Relaxed structures: Au(111) on Ta2O5(100) (B-type pentoxide structure)

The metal film is strained to fit the substrate, and the learned potential PET-MAD placed it. DFT then relaxed the substrate's upper half and the film's two nearest planes, with the rest of the film rigid.

The strained film alone (60 Au atoms), relaxed in r2SCAN+rVV10:
60
Lattice="4.8457 5.5122 0 -9.6915 11.0245 0 0 0 32.3988" pbc="T T F"
Au 0.115 2.253 19.397
Au -1.822 4.456 19.403
Au 1.082 4.824 19.398
Au 3.994 5.193 19.397
Au -3.767 6.665 19.398
Au -0.856 7.03 19.399
Au 2.049 7.398 19.404
Au -5.7 8.871 19.396
Au -2.796 9.236 19.402
Au 0.113 9.602 19.396
Au -7.639 11.075 19.401
Au -4.729 11.443 19.394
Au -1.82 11.809 19.401
Au -6.663 13.645 19.402
Au -3.761 14.015 19.393
Au 0.518 0.652 21.824
Au -1.42 2.856 21.826
Au 1.487 3.224 21.823
Au -3.359 5.062 21.824
Au -0.452 5.43 21.825
Au 2.456 5.796 21.824
Au -5.298 7.268 21.825
Au -2.39 7.634 21.825
Au 0.517 8.003 21.825
Au -7.237 9.47 21.822
Au -4.328 9.84 21.822
Au -1.42 10.207 21.823
Au -6.266 12.042 21.824
Au -3.359 12.411 21.822
Au -5.297 14.615 21.824
Au -1.014 1.266 24.206
Au -2.952 3.471 24.206
Au -0.045 3.839 24.206
Au 2.863 4.206 24.206
Au -4.891 5.676 24.206
Au -1.983 6.044 24.206
Au 0.924 6.411 24.206
Au -6.829 7.881 24.206
Au -3.921 8.249 24.206
Au -1.014 8.616 24.206
Au -8.767 10.086 24.206
Au -5.86 10.453 24.206
Au -2.952 10.821 24.206
Au -7.798 12.658 24.206
Au -4.891 13.026 24.206
Au 0.278 2.246 26.573
Au -1.66 4.451 26.573
Au 1.247 4.819 26.573
Au 4.155 5.186 26.573
Au -3.598 6.656 26.573
Au -0.691 7.024 26.573
Au 2.217 7.391 26.573
Au -5.537 8.861 26.573
Au -2.629 9.229 26.573
Au 0.278 9.596 26.573
Au -7.475 11.066 26.573
Au -4.567 11.433 26.573
Au -1.66 11.801 26.573
Au -6.506 13.638 26.573
Au -3.598 14.006 26.573

The substrate's slab alone (80 O and 32 Ta atoms), relaxed in r2SCAN+rVV10:
112
Lattice="4.8457 5.5122 0 -9.6915 11.0245 0 0 0 32.3988" pbc="T T F"
O 0.146 0.429 5.5
O -0.143 3.185 5.5
O -4.699 5.942 5.5
O 0.147 5.942 5.5
O -4.989 8.697 5.5
O -0.143 8.697 5.5
O -4.699 11.454 5.5
O -4.989 14.21 5.5
Ta -1.078 1.677 6.302
O -2.555 2.927 6.341
O 2.29 2.927 6.341
Ta -3.766 4.433 6.303
Ta 1.079 4.433 6.303
O -2.287 5.682 6.339
O 2.558 5.682 6.339
Ta -5.923 7.189 6.302
Ta -1.078 7.189 6.302
O -7.401 8.439 6.341
O -2.555 8.439 6.341
Ta -8.612 9.945 6.303
Ta -3.766 9.945 6.303
O -7.133 11.194 6.339
O -2.287 11.194 6.339
Ta -5.924 12.701 6.302
O -0.487 1.773 8.095
O 0.487 4.529 8.094
O -5.333 7.285 8.095
O -0.487 7.285 8.095
O -4.359 10.042 8.094
O 0.487 10.042 8.094
O -5.333 12.797 8.095
O -4.359 15.554 8.094
O -2.145 3.645 9.439
O 2.701 3.645 9.439
O -2.701 6.401 9.439
O 2.145 6.401 9.439
O -6.991 9.157 9.439
O -2.145 9.157 9.439
O -7.547 11.913 9.439
O -2.701 11.913 9.439
Ta -1.196 2.117 9.828
Ta -3.649 4.873 9.827
Ta 1.196 4.873 9.827
Ta -6.042 7.629 9.828
Ta -1.196 7.629 9.828
Ta -8.495 10.385 9.827
Ta -3.649 10.385 9.827
Ta -6.042 13.141 9.828
O 0.35 3.076 10.637
O -0.35 5.832 10.637
O 4.496 5.832 10.637
O -4.496 8.588 10.637
O 0.35 8.588 10.637
O -5.196 11.344 10.637
O -0.35 11.344 10.637
O -4.495 14.1 10.637
O -2.773 4.767 11.747
O 2.073 4.767 11.747
O -2.073 7.523 11.747
O 2.773 7.523 11.747
O -7.619 10.279 11.747
O -2.773 10.279 11.747
O -6.918 13.035 11.747
O -2.073 13.035 11.747
Ta 1.227 2.971 12.556
Ta -1.227 5.727 12.556
Ta 3.619 5.727 12.556
Ta -3.619 8.483 12.556
Ta 1.227 8.483 12.556
Ta -6.072 11.24 12.556
Ta -1.227 11.24 12.556
Ta -3.619 13.995 12.556
O 0.277 1.443 12.945
O -0.277 4.199 12.945
O -4.568 6.955 12.945
O 0.277 6.955 12.945
O -5.123 9.711 12.945
O -0.277 9.711 12.945
O -4.568 12.467 12.945
O -5.123 15.224 12.945
O -2.909 3.311 14.289
O 1.937 3.311 14.289
O -1.936 6.067 14.289
O 2.91 6.067 14.289
O -7.755 8.824 14.289
O -2.909 8.824 14.289
O -6.782 11.58 14.289
O -1.936 11.58 14.289
O -0.132 2.155 16.042
O 0.135 4.912 16.042
O -4.978 7.668 16.042
O -0.132 7.668 16.042
O -4.711 10.424 16.042
O 0.135 10.424 16.042
O -4.978 13.18 16.042
O -4.71 15.937 16.042
Ta 1.345 3.406 16.079
Ta -1.344 6.162 16.079
Ta 3.502 6.162 16.079
Ta -3.5 8.918 16.079
Ta 1.345 8.918 16.079
Ta -6.189 11.674 16.079
Ta -1.344 11.674 16.079
Ta -3.5 14.431 16.079
O -2.276 4.653 16.882
O 2.569 4.653 16.882
O -2.566 7.409 16.882
O 2.28 7.409 16.882
O -7.122 10.165 16.882
O -2.276 10.165 16.882
O -7.412 12.921 16.882
O -2.566 12.921 16.882

The strained film alone (60 Au atoms), relaxed in r2SCAN+rVV10:
60
Lattice="4.8457 5.5122 0 -9.6915 11.0245 0 0 0 32.3988" pbc="T T F"
Au 0.124 2.273 19.106
Au -1.814 4.478 19.105
Au 1.093 4.846 19.106
Au 4 5.213 19.106
Au -3.753 6.683 19.106
Au -0.845 7.05 19.106
Au 2.062 7.418 19.106
Au -5.691 8.888 19.106
Au -2.784 9.255 19.106
Au 0.124 9.623 19.106
Au -7.629 11.093 19.106
Au -4.722 11.46 19.106
Au -1.815 11.828 19.106
Au -6.66 13.665 19.105
Au -3.753 14.033 19.106
Au 0.487 0.667 21.535
Au -1.451 2.872 21.535
Au 1.456 3.239 21.535
Au -3.389 5.077 21.535
Au -0.482 5.444 21.535
Au 2.425 5.812 21.535
Au -5.328 7.282 21.535
Au -2.42 7.649 21.535
Au 0.487 8.017 21.535
Au -7.266 9.487 21.535
Au -4.359 9.854 21.535
Au -1.451 10.222 21.535
Au -6.297 12.059 21.535
Au -3.389 12.427 21.535
Au -5.328 14.631 21.535
Au -1.084 1.277 23.913
Au -3.023 3.482 23.913
Au -0.115 3.849 23.913
Au 2.792 4.217 23.913
Au -4.961 5.687 23.913
Au -2.053 6.054 23.913
Au 0.854 6.422 23.913
Au -6.899 7.892 23.913
Au -3.992 8.259 23.913
Au -1.084 8.627 23.913
Au -8.837 10.097 23.913
Au -5.93 10.464 23.913
Au -3.023 10.832 23.913
Au -7.868 12.669 23.913
Au -4.961 13.036 23.913
Au 0.208 2.257 26.28
Au -1.73 4.462 26.28
Au 1.177 4.829 26.28
Au 4.085 5.197 26.28
Au -3.669 6.667 26.28
Au -0.761 7.034 26.28
Au 2.146 7.402 26.28
Au -5.607 8.872 26.28
Au -2.699 9.239 26.28
Au 0.208 9.607 26.28
Au -7.545 11.077 26.28
Au -4.638 11.444 26.28
Au -1.73 11.812 26.28
Au -6.576 13.649 26.28
Au -3.669 14.016 26.28
